Relaxed structures: Mg2Al2Se3Te2

In Mg2Al2Se3Te2, every Mg atom was replaced by Zn or Cd. Each began in the structure of Mg2Al2Se3Te2, and the atoms and the lattice relaxed within its symmetry.

Mg2Al2Se3Te2 (P-3m1), relaxed in LDA+U (our DFT code):
{"group": "P-3m1", "cell": {"a": 3.994, "c": 16.243}, "sites": [["Al", "2d", "1/3", "2/3", 0.6829], ["Mg", "2d", "1/3", "2/3", 0.0948], ["Se", "1a", 0, 0, 0], ["Se", "2d", "1/3", "2/3", 0.824], ["Te", "2d", "1/3", "2/3", 0.3951]]}

Mg2Al2Se3Te2 (P-3m1), relaxed in vdW-DF3-opt2 (Quantum ESPRESSO):
{"group": "P-3m1", "cell": {"a": 4.052, "c": 16.528}, "sites": [["Al", "2d", "1/3", "2/3", 0.6836], ["Mg", "2d", "1/3", "2/3", 0.095], ["Se", "1a", 0, 0, 0], ["Se", "2d", "1/3", "2/3", 0.8238], ["Te", "2d", "1/3", "2/3", 0.394]]}

Mg2Al2Se3Te2 (P-3m1), relaxed in PBEsol+D3(BJ) (SIESTA):
{"group": "P-3m1", "cell": {"a": 4.005, "c": 16.246}, "sites": [["Al", "2d", "1/3", "2/3", 0.6798], ["Mg", "2d", "1/3", "2/3", 0.0959], ["Se", "1a", 0, 0, 0], ["Se", "2d", "1/3", "2/3", 0.8221], ["Te", "2d", "1/3", "2/3", 0.3996]]}

Zn2Al2Se3Te2 (P-3m1), unstable to distortion according to a learned potential, relaxed in rVV10 (VASP):
{"group": "P-3m1", "cell": {"a": 4.066, "c": 16.505}, "sites": [["Al", "2d", "1/3", "2/3", 0.6855], ["Se", "1a", 0, 0, 0], ["Se", "2d", "1/3", "2/3", 0.8279], ["Te", "2d", "1/3", "2/3", 0.3933], ["Zn", "2d", "1/3", "2/3", 0.0952]]}

Zn2Al2Se3Te2 (P-3m1), unstable to distortion according to a learned potential, relaxed in r2SCAN+D3(BJ) (our DFT code):
{"group": "P-3m1", "cell": {"a": 3.974, "c": 16.345}, "sites": [["Al", "2d", "1/3", "2/3", 0.6892], ["Se", "1a", 0, 0, 0], ["Se", "2d", "1/3", "2/3", 0.8302], ["Te", "2d", "1/3", "2/3", 0.3895], ["Zn", "2d", "1/3", "2/3", 0.0931]]}

Zn2Al2Se3Te2 (P-3m1), unstable to distortion according to a learned potential, relaxed in LDA+U (our DFT code):
{"group": "P-3m1", "cell": {"a": 3.933, "c": 16.043}, "sites": [["Al", "2d", "1/3", "2/3", 0.6867], ["Se", "1a", 0, 0, 0], ["Se", "2d", "1/3", "2/3", 0.8304], ["Te", "2d", "1/3", "2/3", 0.3943], ["Zn", "2d", "1/3", "2/3", 0.0938]]}

Zn2Al2Se3Te2 (P-3m1), unstable to distortion according to a learned potential, relaxed in vdW-DF3-opt2 (Quantum ESPRESSO):
{"group": "P-3m1", "cell": {"a": 3.997, "c": 16.305}, "sites": [["Al", "2d", "1/3", "2/3", 0.6864], ["Se", "1a", 0, 0, 0], ["Se", "2d", "1/3", "2/3", 0.8293], ["Te", "2d", "1/3", "2/3", 0.3938], ["Zn", "2d", "1/3", "2/3", 0.0941]]}

Cd2Al2Se3Te2 (P-3m1), relaxed in rVV10 (VASP):
{"group": "P-3m1", "cell": {"a": 4.191, "c": 16.863}, "sites": [["Al", "2d", "1/3", "2/3", 0.6772], ["Cd", "2d", "1/3", "2/3", 0.0984], ["Se", "1a", 0, 0, 0], ["Se", "2d", "1/3", "2/3", 0.816], ["Te", "2d", "1/3", "2/3", 0.3964]]}

Cd2Al2Se3Te2 (P-3m1), relaxed in LDA+U (our DFT code):
{"group": "P-3m1", "cell": {"a": 4.059, "c": 16.353}, "sites": [["Al", "2d", "1/3", "2/3", 0.6787], ["Cd", "2d", "1/3", "2/3", 0.0968], ["Se", "1a", 0, 0, 0], ["Se", "2d", "1/3", "2/3", 0.8193], ["Te", "2d", "1/3", "2/3", 0.3968]]}

Cd2Al2Se3Te2 (P-3m1), relaxed in vdW-DF3-opt2 (Quantum ESPRESSO):
{"group": "P-3m1", "cell": {"a": 4.132, "c": 16.705}, "sites": [["Al", "2d", "1/3", "2/3", 0.6785], ["Cd", "2d", "1/3", "2/3", 0.0974], ["Se", "1a", 0, 0, 0], ["Se", "2d", "1/3", "2/3", 0.8175], ["Te", "2d", "1/3", "2/3", 0.396]]}

Cd2Al2Se3Te2 (P-3m1), relaxed in PBEsol+D3(BJ) (SIESTA):
{"group": "P-3m1", "cell": {"a": 4.068, "c": 16.375}, "sites": [["Al", "2d", "1/3", "2/3", 0.6757], ["Cd", "2d", "1/3", "2/3", 0.0977], ["Se", "1a", 0, 0, 0], ["Se", "2d", "1/3", "2/3", 0.8172], ["Te", "2d", "1/3", "2/3", 0.4012]]}

Cd2Al2Se3Te2 (P-3m1), held on the lattice of Mg2Al2Se3Te2, relaxed in rVV10 (VASP):
{"group": "P-3m1", "cell": {"a": 4.102, "c": 16.655}, "sites": [["Al", "2d", "1/3", "2/3", 0.6735], ["Cd", "2d", "1/3", "2/3", 0.0994], ["Se", "1a", 0, 0, 0], ["Se", "2d", "1/3", "2/3", 0.813], ["Te", "2d", "1/3", "2/3", 0.4022]]}

Cd2Al2Se3Te2 (P-3m1), held on the lattice of Mg2Al2Se3Te2, relaxed in LDA+U (our DFT code):
{"group": "P-3m1", "cell": {"a": 3.994, "c": 16.248}, "sites": [["Al", "2d", "1/3", "2/3", 0.6758], ["Cd", "2d", "1/3", "2/3", 0.0977], ["Se", "1a", 0, 0, 0], ["Se", "2d", "1/3", "2/3", 0.8165], ["Te", "2d", "1/3", "2/3", 0.4015]]}

Cd2Al2Se3Te2 (P-3m1), held on the lattice of Mg2Al2Se3Te2, relaxed in vdW-DF3-opt2 (Quantum ESPRESSO):
{"group": "P-3m1", "cell": {"a": 4.052, "c": 16.528}, "sites": [["Al", "2d", "1/3", "2/3", 0.6747], ["Cd", "2d", "1/3", "2/3", 0.0986], ["Se", "1a", 0, 0, 0], ["Se", "2d", "1/3", "2/3", 0.8143], ["Te", "2d", "1/3", "2/3", 0.4019]]}
